Relaxed structures from a DFT study of Cr on Cu's site at the 1/2⟨110⟩ edge dislocation in Cu (Fm-3m)

They can include metastable forms and reference structures, such as a clean host or a free molecule. Learned potentials proposed many of the starting structures, and made any amorphous part.

The defect in the dipole's cell (CrCu743, net moment 3.3 μB), relaxed in PBEsol with the first 504 atoms held:
744
Lattice="39.2928 0 0 0.0652 24.6673 2.1821 0 0 8.7284" pbc="T T T"
Cu 5.089 1.185 0.643
Cu 7.713 1.241 0.63
Cu 12.999 1.242 0.629
Cu 15.63 1.194 0.639
Cu 10.354 1.254 0.627
Cu 18.799 7.198 0.646
Cu 26.096 0.787 0.714
Cu 28.706 0.751 0.716
Cu 23.487 0.863 0.704
Cu 20.872 0.974 0.684
Cu 2.47 1.083 0.664
Cu 18.251 1.096 0.66
Cu 4.413 7.314 0.707
Cu 16.393 7.328 0.745
Cu 6.801 7.376 0.841
Cu 14.007 7.36 0.882
Cu 9.194 7.347 0.952
Cu 11.606 7.337 0.968
Cu 11.69 3.262 1.247
Cu 1.09 3.043 1.344
Cu 19.637 3.057 1.338
Cu 3.714 3.163 1.313
Cu 6.355 3.248 1.277
Cu 14.358 3.248 1.267
Cu 17.007 3.177 1.303
Cu 9.016 3.266 1.251
Cu 25.071 9.005 1.345
Cu 27.552 8.967 1.328
Cu 27.433 2.8 1.384
Cu 30.016 2.782 1.385
Cu 32.599 2.797 1.386
Cu 35.184 2.846 1.381
Cu 22.25 2.94 1.364
Cu 24.846 2.852 1.379
Cu 37.776 2.931 1.367
Cu 22.6 9.085 1.366
Cu 20.147 9.207 1.397
Cu 3.089 9.328 1.43
Cu 17.708 9.346 1.448
Cu 22.742 15.31 1.433
Cu 5.526 9.432 1.498
Cu 15.269 9.433 1.52
Cu 20.303 15.45 1.482
Cu 15.375 15.643 1.532
Cu 17.848 15.568 1.511
Cu 7.921 15.679 1.546
Cu 12.893 15.679 1.548
Cu 10.399 9.442 1.607
Cu 12.832 9.444 1.587
Cu 7.966 9.455 1.571
Cu 10.407 15.689 1.554
Cu 10.356 5.27 1.825
Cu 13.034 5.269 1.841
Cu 4.961 5.233 1.935
Cu 15.742 5.24 1.909
Cu 7.671 5.276 1.856
Cu 21.044 5.02 2.031
Cu 38.989 5.01 2.039
Cu 2.3 5.124 2.001
Cu 18.425 5.138 1.986
Cu 28.745 4.833 2.072
Cu 31.298 4.831 2.073
Cu 23.625 4.925 2.056
Cu 26.189 4.862 2.068
Cu 33.853 4.858 2.071
Cu 36.414 4.918 2.061
Cu 23.883 11.112 2.106
Cu 26.346 11.054 2.075
Cu 21.429 11.22 2.137
Cu 24.061 17.325 2.143
Cu 18.982 11.357 2.171
Cu 4.266 11.46 2.203
Cu 6.72 11.522 2.248
Cu 16.533 11.468 2.212
Cu 21.652 17.459 2.234
Cu 24.803 23.457 2.235
Cu 22.181 23.559 2.213
Cu 19.561 23.681 2.189
Cu 3.9 23.779 2.171
Cu 16.947 23.789 2.17
Cu 6.506 23.856 2.16
Cu 9.114 23.892 2.158
Cu 11.727 23.894 2.159
Cu 14.338 23.862 2.16
Cu 9.175 11.532 2.286
Cu 11.625 11.528 2.291
Cu 14.078 11.518 2.26
Cu 19.193 17.585 2.266
Cu 6.636 17.729 2.274
Cu 14.188 17.732 2.275
Cu 16.699 17.677 2.273
Cu 9.154 17.755 2.276
Cu 11.671 17.755 2.277
Cu 3.779 1.138 2.835
Cu 6.399 1.22 2.817
Cu 14.316 1.224 2.814
Cu 16.941 1.15 2.831
Cu 9.031 1.251 2.81
Cu 11.678 1.251 2.809
Cu 24.998 6.94 2.784
Cu 27.512 6.899 2.781
Cu 30.03 6.886 2.78
Cu 32.547 6.896 2.782
Cu 35.064 6.934 2.784
Cu 22.495 7.017 2.787
Cu 37.572 7.008 2.784
Cu 0.765 7.115 2.794
Cu 20.02 7.13 2.805
Cu 3.209 7.248 2.841
Cu 25.143 13.148 2.826
Cu 24.791 0.82 2.893
Cu 27.4 0.765 2.898
Cu 22.18 0.915 2.877
Cu 1.16 1.023 2.858
Cu 19.562 1.036 2.854
Cu 17.591 7.269 2.869
Cu 22.69 13.235 2.871
Cu 20.244 13.369 2.907
Cu 17.794 13.494 2.938
Cu 5.608 7.36 2.953
Cu 15.2 7.36 2.996
Cu 5.47 13.57 2.965
Cu 7.936 13.607 2.993
Cu 10.403 13.612 3.007
Cu 12.869 13.604 2.997
Cu 15.334 13.572 2.97
Cu 20.692 19.578 3.042
Cu 18.099 19.684 3.009
Cu 7.864 19.8 2.985
Cu 10.417 19.815 2.985
Cu 12.971 19.803 2.987
Cu 15.529 19.76 2.993
Cu 12.81 7.347 3.118
Cu 7.995 7.365 3.088
Cu 23.334 19.458 3.099
Cu 10.399 7.336 3.155
Cu 7.683 3.263 3.444
Cu 10.353 3.264 3.428
Cu 13.026 3.259 3.437
Cu 20.946 2.996 3.534
Cu 39.077 2.984 3.539
Cu 2.4 3.104 3.512
Cu 18.324 3.12 3.504
Cu 5.032 3.214 3.477
Cu 15.685 3.222 3.467
Cu 23.833 9.04 3.537
Cu 26.311 8.982 3.518
Cu 28.795 8.958 3.506
Cu 26.14 2.821 3.565
Cu 28.725 2.787 3.567
Cu 31.308 2.786 3.568
Cu 33.891 2.817 3.567
Cu 23.549 2.892 3.555
Cu 36.479 2.884 3.558
Cu 21.371 9.142 3.562
Cu 1.87 9.259 3.587
Cu 18.926 9.278 3.602
Cu 4.307 9.389 3.643
Cu 23.96 15.253 3.582
Cu 21.523 15.38 3.643
Cu 14.05 9.445 3.74
Cu 16.489 9.4 3.664
Cu 6.747 9.452 3.719
Cu 19.077 15.513 3.68
Cu 16.613 15.611 3.704
Cu 6.678 15.664 3.721
Cu 9.164 15.687 3.733
Cu 11.65 15.686 3.735
Cu 14.135 15.665 3.723
Cu 22.108 21.536 3.732
Cu 19.487 21.659 3.703
Cu 6.545 21.821 3.673
Cu 14.296 21.827 3.674
Cu 16.885 21.76 3.683
Cu 9.128 21.856 3.671
Cu 11.711 21.858 3.672
Cu 9.183 9.448 3.778
Cu 11.615 9.441 3.786
Cu 24.745 21.429 3.769
Cu 9.018 5.274 4.016
Cu 11.693 5.269 4.009
Cu 17.093 5.196 4.133
Cu 6.315 5.265 4.074
Cu 14.385 5.262 4.051
Cu 24.909 4.889 4.246
Cu 35.132 4.884 4.25
Cu 22.338 4.968 4.228
Cu 37.699 4.961 4.234
Cu 0.993 5.065 4.204
Cu 19.741 5.077 4.194
Cu 3.622 5.183 4.154
Cu 27.468 4.844 4.253
Cu 30.021 4.828 4.255
Cu 32.575 4.841 4.255
Cu 25.114 11.077 4.273
Cu 22.654 11.16 4.304
Cu 20.205 11.288 4.336
Cu 5.203 23.822 4.347
Cu 15.642 23.831 4.346
Cu 7.809 23.879 4.34
Cu 10.42 23.897 4.341
Cu 13.033 23.882 4.341
Cu 17.758 11.419 4.373
Cu 5.492 11.499 4.407
Cu 15.305 11.501 4.418
Cu 22.862 17.388 4.38
Cu 20.428 17.526 4.438
Cu 26.115 23.425 4.424
Cu 23.492 23.503 4.407
Cu 20.87 23.62 4.383
Cu 18.253 23.739 4.361
Cu 7.948 11.531 4.452
Cu 10.4 11.53 4.475
Cu 12.851 11.526 4.461
Cu 17.949 17.636 4.453
Cu 7.895 17.745 4.457
Cu 12.93 17.747 4.459
Cu 15.445 17.709 4.456
Cu 10.413 17.758 4.459
Cu 20.872 0.974 5.048
Cu 2.47 1.083 5.029
Cu 18.251 1.096 5.024
Cu 5.089 1.185 5.007
Cu 7.713 1.241 4.994
Cu 12.999 1.242 4.993
Cu 15.63 1.194 5.003
Cu 10.354 1.254 4.991
Cu 26.254 6.915 4.964
Cu 28.771 6.889 4.962
Cu 31.288 6.888 4.963
Cu 33.806 6.911 4.966
Cu 23.744 6.974 4.967
Cu 36.32 6.966 4.966
Cu 21.253 7.069 4.975
Cu 38.819 7.058 4.969
Cu 1.993 7.179 4.992
Cu 18.799 7.198 5.011
Cu 23.916 13.183 5.031
Cu 26.096 0.787 5.079
Cu 28.706 0.751 5.08
Cu 23.487 0.863 5.068
Cu 4.413 7.314 5.071
Cu 16.393 7.328 5.109
Cu 21.467 13.3 5.072
Cu 19.02 13.436 5.105
Cu 16.565 13.54 5.136
Cu 6.801 7.376 5.206
Cu 14.007 7.36 5.246
Cu 6.703 13.594 5.162
Cu 9.17 13.612 5.185
Cu 11.636 13.61 5.187
Cu 14.101 13.593 5.167
Cu 22.005 19.517 5.248
Cu 19.391 19.634 5.205
Cu 16.812 19.727 5.182
Cu 6.586 19.781 5.169
Cu 9.141 19.811 5.166
Cu 11.694 19.812 5.167
Cu 14.249 19.785 5.171
Cu 9.194 7.347 5.316
Cu 11.606 7.337 5.332
Cu 24.681 19.411 5.322
Cu 6.355 3.248 5.641
Cu 14.358 3.248 5.632
Cu 9.016 3.266 5.615
Cu 11.69 3.262 5.612
Cu 27.433 2.8 5.749
Cu 35.184 2.846 5.746
Cu 22.25 2.94 5.728
Cu 24.846 2.852 5.743
Cu 37.776 2.931 5.731
Cu 1.09 3.043 5.708
Cu 19.637 3.057 5.702
Cu 3.714 3.163 5.677
Cu 17.007 3.177 5.668
Cu 25.071 9.005 5.709
Cu 27.552 8.967 5.693
Cu 22.6 9.085 5.73
Cu 30.016 2.782 5.75
Cu 32.599 2.797 5.75
Cu 20.147 9.207 5.761
Cu 3.089 9.328 5.794
Cu 17.708 9.346 5.812
Cu 22.742 15.31 5.798
Cu 20.303 15.45 5.846
Cu 5.526 9.432 5.862
Cu 15.269 9.433 5.884
Cu 7.966 9.455 5.936
Cu 15.375 15.643 5.896
Cu 17.848 15.568 5.875
Cu 7.921 15.679 5.91
Cu 10.407 15.689 5.918
Cu 12.893 15.679 5.912
Cu 23.424 21.477 5.933
Cu 20.795 21.598 5.898
Cu 18.184 21.713 5.874
Cu 5.251 21.791 5.859
Cu 7.837 21.843 5.854
Cu 13.003 21.847 5.855
Cu 15.589 21.798 5.86
Cu 10.42 21.861 5.854
Cu 10.399 9.442 5.971
Cu 12.832 9.444 5.951
Cu 7.671 5.276 6.22
Cu 10.356 5.27 6.189
Cu 13.034 5.268 6.205
Cu 18.425 5.138 6.35
Cu 4.961 5.233 6.299
Cu 15.742 5.24 6.273
Cu 28.745 4.833 6.436
Cu 31.298 4.831 6.437
Cu 23.625 4.925 6.421
Cu 26.189 4.862 6.432
Cu 33.853 4.858 6.435
Cu 36.414 4.918 6.425
Cu 21.044 5.02 6.395
Cu 38.989 5.01 6.403
Cu 2.3 5.124 6.365
Cu 26.346 11.054 6.439
Cu 23.883 11.112 6.471
Cu 21.429 11.22 6.501
Cu 18.982 11.357 6.535
Cu 24.061 17.325 6.507
Cu 3.9 23.779 6.536
Cu 16.947 23.789 6.534
Cu 6.506 23.856 6.524
Cu 9.114 23.892 6.523
Cu 11.727 23.894 6.523
Cu 14.338 23.862 6.525
Cu 4.266 11.46 6.567
Cu 6.72 11.522 6.612
Cu 9.175 11.532 6.65
Cu 14.078 11.518 6.624
Cu 16.533 11.468 6.577
Cu 21.652 17.459 6.599
Cu 19.193 17.585 6.631
Cu 6.636 17.729 6.638
Cu 14.188 17.732 6.639
Cu 16.699 17.677 6.637
Cu 9.154 17.755 6.641
Cu 11.671 17.755 6.642
Cu 24.803 23.457 6.599
Cu 22.181 23.559 6.577
Cu 19.561 23.681 6.553
Cu 11.625 11.528 6.655
Cu 24.998 6.94 7.148
Cu 27.512 6.899 7.145
Cu 30.03 6.886 7.144
Cu 32.547 6.896 7.146
Cu 35.064 6.934 7.148
Cu 37.572 7.008 7.148
Cu 22.18 0.915 7.241
Cu 1.16 1.023 7.222
Cu 19.562 1.036 7.218
Cu 3.779 1.138 7.199
Cu 6.399 1.22 7.181
Cu 14.316 1.224 7.178
Cu 16.941 1.15 7.195
Cu 9.031 1.251 7.173
Cu 11.678 1.251 7.173
Cu 22.495 7.017 7.151
Cu 0.765 7.115 7.157
Cu 20.02 7.13 7.168
Cu 3.209 7.248 7.204
Cu 17.591 7.269 7.233
Cu 25.143 13.148 7.19
Cu 22.69 13.235 7.235
Cu 24.791 0.82 7.256
Cu 27.4 0.765 7.262
Cu 5.608 7.36 7.316
Cu 20.244 13.369 7.271
Cu 17.794 13.494 7.303
Cu 5.47 13.57 7.33
Cu 15.334 13.572 7.334
Cu 7.864 19.8 7.349
Cu 10.417 19.815 7.349
Cu 15.2 7.36 7.36
Cu 7.936 13.607 7.357
Cu 10.403 13.612 7.371
Cu 12.869 13.604 7.362
Cu 20.692 19.578 7.406
Cu 18.099 19.684 7.374
Cu 12.971 19.803 7.351
Cu 15.529 19.76 7.357
Cu 10.399 7.336 7.519
Cu 12.809 7.347 7.482
Cu 7.995 7.365 7.452
Cu 23.334 19.458 7.463
Cu 5.032 3.214 7.841
Cu 15.685 3.222 7.83
Cu 7.683 3.263 7.808
Cu 10.353 3.264 7.792
Cu 13.026 3.259 7.801
Cu 26.14 2.821 7.929
Cu 28.725 2.787 7.931
Cu 31.308 2.786 7.932
Cu 33.891 2.817 7.931
Cu 23.549 2.892 7.919
Cu 36.479 2.884 7.921
Cu 20.946 2.996 7.898
Cu 39.077 2.984 7.902
Cu 2.4 3.104 7.875
Cu 18.324 3.12 7.868
Cu 23.833 9.04 7.901
Cu 26.311 8.982 7.882
Cu 28.795 8.958 7.869
Cu 21.371 9.142 7.926
Cu 23.96 15.253 7.947
Cu 1.87 9.259 7.951
Cu 18.926 9.278 7.965
Cu 4.307 9.389 8.007
Cu 16.489 9.4 8.028
Cu 21.523 15.379 8.007
Cu 19.077 15.513 8.045
Cu 6.545 21.821 8.037
Cu 14.296 21.827 8.038
Cu 16.885 21.76 8.048
Cu 9.128 21.856 8.036
Cu 11.711 21.858 8.036
Cu 9.183 9.448 8.142
Cu 14.05 9.445 8.104
Cu 6.747 9.452 8.083
Cu 16.613 15.611 8.069
Cu 6.678 15.664 8.086
Cu 9.164 15.687 8.098
Cu 11.65 15.686 8.099
Cu 14.135 15.665 8.088
Cu 24.745 21.429 8.134
Cu 22.108 21.536 8.097
Cu 19.487 21.659 8.067
Cu 11.615 9.441 8.15
Cu 6.315 5.265 8.438
Cu 9.018 5.274 8.38
Cu 11.693 5.269 8.373
Cu 14.385 5.262 8.414
Cu 3.622 5.183 8.518
Cu 17.093 5.196 8.497
Cu 27.468 4.844 8.616
Cu 30.021 4.828 8.618
Cu 32.575 4.841 8.619
Cu 24.909 4.889 8.609
Cu 35.132 4.884 8.613
Cu 22.338 4.968 8.592
Cu 37.699 4.961 8.597
Cu 0.993 5.065 8.568
Cu 19.741 5.077 8.558
Cu 25.114 11.077 8.637
Cu 22.654 11.16 8.668
Cu 20.205 11.288 8.699
Cu 17.758 11.419 8.737
Cu 22.862 17.388 8.744
Cu 20.87 23.62 8.748
Cu 18.253 23.739 8.725
Cu 5.203 23.822 8.711
Cu 15.642 23.831 8.711
Cu 7.809 23.879 8.705
Cu 10.42 23.897 8.706
Cu 13.033 23.882 8.706
Cu 5.492 11.499 8.771
Cu 7.948 11.531 8.816
Cu 10.4 11.53 8.839
Cu 12.851 11.526 8.825
Cu 15.305 11.501 8.782
Cu 20.428 17.526 8.803
Cu 17.949 17.636 8.818
Cu 7.895 17.745 8.822
Cu 12.93 17.747 8.823
Cu 15.445 17.709 8.821
Cu 10.413 17.758 8.824
Cu 26.115 23.425 8.789
Cu 23.492 23.503 8.771
Cu 26.254 6.915 9.328
Cu 28.771 6.889 9.326
Cu 31.288 6.888 9.327
Cu 33.806 6.911 9.329
Cu 23.744 6.974 9.331
Cu 36.32 6.966 9.33
Cu 21.253 7.069 9.338
Cu 38.819 7.058 9.332
Cu 1.993 7.179 9.356
Cu 23.916 13.183 9.396
Cu 21.467 13.3 9.436
Cu 19.02 13.436 9.47
Cu 16.565 13.54 9.501
Cu 6.703 13.594 9.527
Cu 9.17 13.612 9.549
Cu 14.101 13.593 9.532
Cu 16.812 19.727 9.546
Cu 6.586 19.781 9.534
Cu 9.141 19.811 9.531
Cu 11.694 19.812 9.532
Cu 14.249 19.785 9.536
Cu 11.636 13.61 9.552
Cu 22.005 19.517 9.613
Cu 19.391 19.634 9.57
Cu 24.681 19.411 9.687
Cu 18.184 21.713 10.239
Cu 5.251 21.791 10.224
Cu 7.837 21.843 10.218
Cu 13.003 21.847 10.22
Cu 15.589 21.798 10.224
Cu 10.42 21.861 10.219
Cu 23.424 21.477 10.297
Cu 20.795 21.598 10.263
Cu 31.318 0.75 0.717
Cu 33.926 0.786 0.713
Cu 36.534 0.858 0.705
Cu 39.148 0.967 0.689
Cu 30.037 8.954 1.322
Cu 32.524 8.961 1.329
Cu 35.009 8.996 1.344
Cu 37.483 9.075 1.36
Cu 0.648 9.191 1.386
Cu 25.178 15.215 1.362
Cu 34.922 15.197 1.383
Cu 37.357 15.309 1.441
Cu 0.508 15.439 1.486
Cu 2.965 15.559 1.513
Cu 5.438 15.64 1.531
Cu 28.839 17.306 1.914
Cu 31.246 17.296 1.922
Cu 26.444 17.283 2.004
Cu 28.811 11.034 2.054
Cu 31.277 11.03 2.055
Cu 33.744 11.044 2.078
Cu 36.209 11.101 2.105
Cu 38.664 11.208 2.132
Cu 33.633 17.253 2.066
Cu 1.818 11.341 2.164
Cu 36.04 17.338 2.167
Cu 38.465 17.453 2.237
Cu 27.432 23.404 2.246
Cu 30.078 23.387 2.247
Cu 32.714 23.403 2.245
Cu 35.344 23.457 2.233
Cu 37.972 23.561 2.218
Cu 1.29 23.67 2.192
Cu 1.631 17.576 2.272
Cu 4.126 17.67 2.273
Cu 27.597 13.119 2.782
Cu 30.048 13.113 2.765
Cu 32.5 13.11 2.786
Cu 34.955 13.131 2.837
Cu 30.013 0.747 2.898
Cu 32.624 0.763 2.899
Cu 35.231 0.815 2.893
Cu 37.839 0.907 2.879
Cu 37.406 13.229 2.872
Cu 0.56 13.357 2.907
Cu 3.011 13.483 2.937
Cu 0.152 19.569 3.042
Cu 2.74 19.675 3.01
Cu 5.307 19.754 2.992
Cu 36.819 19.462 3.102
Cu 26.04 19.385 3.183
Cu 28.739 19.376 3.227
Cu 31.42 19.367 3.217
Cu 34.115 19.377 3.171
Cu 31.281 8.955 3.506
Cu 33.767 8.974 3.518
Cu 36.248 9.03 3.533
Cu 26.399 15.2 3.506
Cu 28.833 15.202 3.455
Cu 31.265 15.195 3.461
Cu 33.701 15.182 3.527
Cu 38.714 9.129 3.553
Cu 36.141 15.248 3.594
Cu 38.581 15.371 3.647
Cu 1.736 15.502 3.683
Cu 4.2 15.605 3.705
Cu 38.041 21.532 3.738
Cu 1.36 21.649 3.706
Cu 3.958 21.751 3.684
Cu 27.404 21.386 3.8
Cu 30.08 21.378 3.808
Cu 32.746 21.381 3.794
Cu 35.401 21.426 3.763
Cu 27.639 17.295 4.128
Cu 30.046 17.308 4.086
Cu 27.578 11.04 4.244
Cu 30.044 11.031 4.233
Cu 32.511 11.035 4.246
Cu 32.442 17.276 4.165
Cu 34.977 11.063 4.275
Cu 37.437 11.15 4.3
Cu 0.596 11.273 4.329
Cu 25.253 17.288 4.256
Cu 34.842 17.277 4.283
Cu 3.041 11.405 4.364
Cu 37.255 17.382 4.381
Cu 0.394 17.516 4.443
Cu 28.754 23.393 4.429
Cu 31.399 23.393 4.43
Cu 34.032 23.427 4.417
Cu 36.655 23.498 4.406
Cu 39.275 23.61 4.387
Cu 2.597 23.728 4.364
Cu 2.875 17.626 4.455
Cu 5.38 17.704 4.456
Cu 28.822 13.115 4.95
Cu 26.37 13.128 4.984
Cu 31.273 13.111 4.954
Cu 33.727 13.117 4.993
Cu 36.182 13.176 5.036
Cu 31.318 0.75 5.081
Cu 33.928 0.785 5.079
Cu 36.535 0.857 5.069
Cu 39.146 0.963 5.051
Cu 38.632 13.286 5.072
Cu 1.786 13.423 5.104
Cu 4.24 13.533 5.133
Cu 1.447 19.624 5.207
Cu 4.025 19.718 5.181
Cu 35.466 19.406 5.311
Cu 38.131 19.507 5.252
Cu 27.393 19.377 5.394
Cu 30.075 19.375 5.413
Cu 32.753 19.375 5.378
Cu 30.045 15.2 5.632
Cu 30.037 8.953 5.685
Cu 32.525 8.961 5.693
Cu 35.009 8.995 5.708
Cu 37.483 9.074 5.724
Cu 0.649 9.19 5.749
Cu 25.178 15.216 5.726
Cu 27.615 15.199 5.656
Cu 32.48 15.188 5.67
Cu 34.921 15.208 5.744
Cu 37.366 15.297 5.802
Cu 0.512 15.438 5.849
Cu 2.967 15.558 5.877
Cu 5.439 15.64 5.895
Cu 36.718 21.47 5.932
Cu 39.345 21.588 5.902
Cu 2.66 21.703 5.876
Cu 26.071 21.399 5.968
Cu 28.74 21.382 5.99
Cu 31.413 21.381 5.989
Cu 34.075 21.41 5.951
Cu 28.838 17.307 6.273
Cu 31.244 17.296 6.294
Cu 28.811 11.033 6.417
Cu 31.275 11.025 6.418
Cu 33.745 11.043 6.441
Cu 26.444 17.283 6.368
Cu 33.645 17.279 6.391
Cu 36.209 11.101 6.468
Cu 38.666 11.203 6.496
Cu 1.818 11.341 6.528
Cu 36.058 17.312 6.499
Cu 38.467 17.448 6.606
Cu 1.632 17.574 6.632
Cu 4.126 17.67 6.638
Cu 27.432 23.404 6.609
Cu 30.075 23.391 6.613
Cu 32.718 23.405 6.609
Cu 35.345 23.456 6.597
Cu 37.964 23.55 6.577
Cu 1.289 23.669 6.556
Cu 27.596 13.118 7.146
Cu 30.045 13.109 7.129
Cu 32.496 13.099 7.149
Cu 37.84 0.908 7.243
Cu 34.956 13.133 7.196
Cu 37.411 13.219 7.235
Cu 30.012 0.747 7.263
Cu 32.623 0.763 7.263
Cu 35.231 0.816 7.257
Cu 0.562 13.354 7.271
Cu 3.011 13.483 7.301
Cu 0.146 19.566 7.408
Cu 2.739 19.674 7.374
Cu 5.307 19.754 7.356
Cu 26.04 19.384 7.547
Cu 34.108 19.42 7.507
Cu 36.786 19.441 7.469
Cu 28.736 19.376 7.593
Cu 31.413 19.372 7.588
Cu 28.829 15.2 7.82
Cu 31.257 15.186 7.823
Cu 31.281 8.954 7.871
Cu 33.767 8.974 7.882
Cu 36.248 9.03 7.897
Cu 38.714 9.128 7.918
Cu 26.397 15.2 7.87
Cu 33.694 15.175 7.879
Cu 36.146 15.241 7.955
Cu 38.585 15.365 8.011
Cu 1.737 15.502 8.047
Cu 3.957 21.751 8.048
Cu 4.2 15.605 8.069
Cu 35.402 21.439 8.132
Cu 38.031 21.526 8.095
Cu 1.357 21.648 8.068
Cu 27.402 21.387 8.164
Cu 30.076 21.38 8.175
Cu 32.742 21.39 8.161
Cu 27.628 17.296 8.493
Cu 30.022 17.305 8.451
Cu 32.414 17.265 8.508
Cu 27.578 11.041 8.608
Cu 30.044 11.03 8.597
Cu 32.511 11.032 8.611
Cu 34.978 11.065 8.638
Cu 25.248 17.288 8.621
Cu 37.438 11.149 8.665
Cu 0.595 11.273 8.694
Cu 3.041 11.406 8.729
Cr 34.835 17.317 8.65
Cu 39.273 23.609 8.749
Cu 2.595 23.727 8.727
Cu 37.277 17.378 8.754
Cu 0.415 17.515 8.806
Cu 2.883 17.627 8.819
Cu 5.384 17.704 8.82
Cu 28.753 23.394 8.794
Cu 31.396 23.394 8.795
Cu 34.032 23.427 8.787
Cu 36.657 23.502 8.771
Cu 26.37 13.128 9.348
Cu 28.822 13.114 9.316
Cu 31.273 13.109 9.318
Cu 33.727 13.113 9.355
Cu 36.182 13.173 9.4
Cu 38.629 13.29 9.437
Cu 1.784 13.423 9.47
Cu 4.239 13.533 9.497
Cu 4.024 19.718 9.546
Cu 38.135 19.513 9.612
Cu 1.449 19.624 9.569
Cu 32.797 19.348 9.732
Cu 35.489 19.456 9.7
Cu 27.393 19.377 9.76
Cu 30.077 19.372 9.776
Cu 27.615 15.198 10.022
Cu 30.049 15.2 9.998
Cu 32.484 15.187 10.029
Cu 2.659 21.703 10.24
Cu 26.071 21.399 10.333
Cu 31.422 21.367 10.348
Cu 34.07 21.404 10.331
Cu 36.737 21.497 10.305
Cu 0.054 21.591 10.264
Cu 28.74 21.381 10.354
